Relaxed structures from a DFT study of O on C's site in C (Fd-3m)

They can include metastable forms, forms that only their symmetry keeps from distorting, and reference structures, such as a clean host or a free molecule. Many lattices were held, and may come from another functional. Learned potentials proposed many of the starting structures, and made any amorphous part.

A supercell with the defect (215 C and 1 O atoms, charge +2), relaxed in r2SCAN:
216
Lattice="0 0 10.6793 0 -10.6793 0 10.6793 0 0" pbc="T T T"
C 0.445 -10.235 0.445
C 4.006 -10.237 0.443
C 7.566 -10.236 0.443
C 2.228 -8.46 0.448
C 5.794 -8.464 0.435
C 9.344 -8.455 0.445
C 0.439 -6.672 0.448
C 4.079 -6.749 0.37
C 7.567 -6.676 0.443
C 5.79 -4.898 0.448
C 9.342 -4.894 0.444
C 2.15 -4.82 0.37
C 0.436 -3.106 0.435
C 4.002 -3.109 0.448
C 7.565 -3.115 0.445
C 2.224 -1.332 0.444
C 5.785 -1.335 0.445
C 9.344 -1.334 0.443
C 3.115 -9.349 1.335
C 6.676 -9.346 1.336
C 10.233 -9.346 1.333
C 1.331 -7.568 1.329
C 4.898 -7.568 1.34
C 8.455 -7.566 1.335
O 3.116 -5.787 1.333
C 6.679 -5.785 1.335
C 10.23 -5.784 1.335
C 1.332 -4.001 1.34
C 4.898 -4.001 1.33
C 8.454 -4.004 1.335
C 3.115 -2.22 1.335
C 6.676 -2.223 1.333
C 10.233 -2.223 1.337
C 1.334 -0.445 1.335
C 4.896 -0.445 1.335
C 8.455 -0.445 1.335
C 2.224 -10.237 2.225
C 5.785 -10.235 2.224
C 9.344 -10.235 2.226
C 0.436 -8.463 2.234
C 4.002 -8.46 2.221
C 7.565 -8.455 2.224
C 5.79 -6.672 2.221
C 9.342 -6.676 2.226
C 0.439 -4.898 2.222
C 7.567 -4.894 2.226
C 2.228 -3.109 2.222
C 5.794 -3.106 2.234
C 9.344 -3.115 2.224
C 0.445 -1.335 2.224
C 4.006 -1.332 2.226
C 7.566 -1.334 2.226
C 2.151 -6.748 2.298
C 4.079 -4.82 2.3
C 1.333 -9.349 3.117
C 4.896 -9.345 3.116
C 8.454 -9.345 3.115
C 3.12 -7.568 3.118
C 6.675 -7.565 3.116
C 10.229 -7.567 3.117
C 1.332 -5.779 3.118
C 4.898 -5.79 3.118
C 8.454 -5.785 3.116
C 3.109 -4.001 3.118
C 6.68 -4.002 3.117
C 10.234 -4.004 3.116
C 1.334 -2.224 3.116
C 4.897 -2.22 3.117
C 8.455 -2.224 3.115
C 3.115 -0.445 3.116
C 6.676 -0.444 3.115
C 10.233 -0.446 3.115
C 0.443 -10.238 4.007
C 4.005 -10.235 4.005
C 7.565 -10.235 4.005
C 2.216 -8.463 4.013
C 5.785 -8.455 4.004
C 9.342 -8.457 4.007
C 0.436 -6.684 4.013
C 4.002 -6.672 4.01
C 7.565 -6.675 4.005
C 2.228 -4.898 4.01
C 5.794 -4.885 4.013
C 9.344 -4.895 4.005
C 0.445 -3.115 4.005
C 4.015 -3.106 4.013
C 7.568 -3.113 4.007
C 2.225 -1.335 4.005
C 5.787 -1.332 4.007
C 9.345 -1.335 4.005
C 3.116 -9.346 4.896
C 6.675 -9.345 4.895
C 10.233 -9.346 4.896
C 1.333 -7.567 4.9
C 4.896 -7.565 4.895
C 8.454 -7.565 4.895
C 3.115 -5.784 4.899
C 6.676 -5.786 4.896
C 10.233 -5.783 4.896
C 1.334 -4.004 4.895
C 4.897 -4.002 4.9
C 8.455 -4.004 4.896
C 3.113 -2.223 4.896
C 6.676 -2.223 4.896
C 10.234 -2.224 4.895
C 1.334 -0.446 4.896
C 4.896 -0.444 4.895
C 8.454 -0.445 4.895
C 2.224 -10.235 5.785
C 5.786 -10.235 5.784
C 9.344 -10.235 5.785
C 0.443 -8.457 5.787
C 4.005 -8.455 5.784
C 7.565 -8.455 5.784
C 2.224 -6.676 5.787
C 5.785 -6.675 5.784
C 9.344 -6.676 5.785
C 0.445 -4.895 5.785
C 4.006 -4.894 5.787
C 7.566 -4.894 5.785
C 2.225 -3.115 5.785
C 5.787 -3.113 5.788
C 9.345 -3.114 5.784
C 0.444 -1.335 5.784
C 4.007 -1.334 5.785
C 7.566 -1.334 5.785
C 1.334 -9.345 6.675
C 4.896 -9.345 6.673
C 8.455 -9.345 6.674
C 3.115 -7.566 6.674
C 6.676 -7.565 6.673
C 10.234 -7.565 6.675
C 1.334 -5.785 6.674
C 4.896 -5.785 6.674
C 8.455 -5.784 6.674
C 3.115 -4.004 6.674
C 6.676 -4.004 6.675
C 10.233 -4.004 6.674
C 1.334 -2.224 6.674
C 4.896 -2.224 6.675
C 8.454 -2.224 6.674
C 3.115 -0.445 6.674
C 6.675 -0.445 6.674
C 10.234 -0.445 6.674
C 0.445 -10.235 7.564
C 4.007 -10.236 7.563
C 7.566 -10.235 7.563
C 2.225 -8.455 7.564
C 5.788 -8.457 7.561
C 9.345 -8.456 7.564
C 0.445 -6.675 7.564
C 4.006 -6.676 7.561
C 7.566 -6.676 7.563
C 2.224 -4.894 7.562
C 5.785 -4.895 7.564
C 9.344 -4.894 7.563
C 0.443 -3.113 7.561
C 4.005 -3.115 7.564
C 7.565 -3.114 7.564
C 2.224 -1.334 7.563
C 5.786 -1.335 7.564
C 9.344 -1.334 7.563
C 4.897 -7.567 8.449
C 3.115 -5.785 8.45
C 1.332 -4.002 8.449
C 3.113 -9.346 8.452
C 6.676 -9.346 8.453
C 10.234 -9.345 8.454
C 1.334 -7.565 8.454
C 8.456 -7.565 8.453
C 6.676 -5.783 8.453
C 10.233 -5.786 8.452
C 4.896 -4.004 8.454
C 8.454 -4.004 8.453
C 3.116 -2.223 8.453
C 6.675 -2.224 8.454
C 10.233 -2.223 8.453
C 1.334 -0.444 8.453
C 4.896 -0.446 8.453
C 8.455 -0.445 8.454
C 2.225 -10.235 9.344
C 5.788 -10.238 9.341
C 9.345 -10.235 9.343
C 0.445 -8.455 9.344
C 4.015 -8.464 9.335
C 7.568 -8.457 9.341
C 2.228 -6.672 9.339
C 5.794 -6.685 9.335
C 9.344 -6.675 9.344
C 0.436 -4.885 9.335
C 4.002 -4.898 9.339
C 7.565 -4.895 9.344
C 2.216 -3.106 9.335
C 5.785 -3.115 9.344
C 9.341 -3.113 9.342
C 0.443 -1.332 9.342
C 4.005 -1.335 9.344
C 7.565 -1.335 9.343
C 1.334 -9.345 10.233
C 4.897 -9.35 10.231
C 8.456 -9.345 10.233
C 3.11 -7.568 10.23
C 6.68 -7.567 10.231
C 10.234 -7.565 10.233
C 1.331 -5.79 10.23
C 4.898 -5.78 10.231
C 8.455 -5.785 10.233
C 3.12 -4.001 10.231
C 6.675 -4.004 10.233
C 10.229 -4.002 10.232
C 1.332 -2.219 10.232
C 4.896 -2.224 10.233
C 8.454 -2.224 10.233
C 3.115 -0.445 10.233
C 6.676 -0.446 10.233
C 10.234 -0.444 10.233
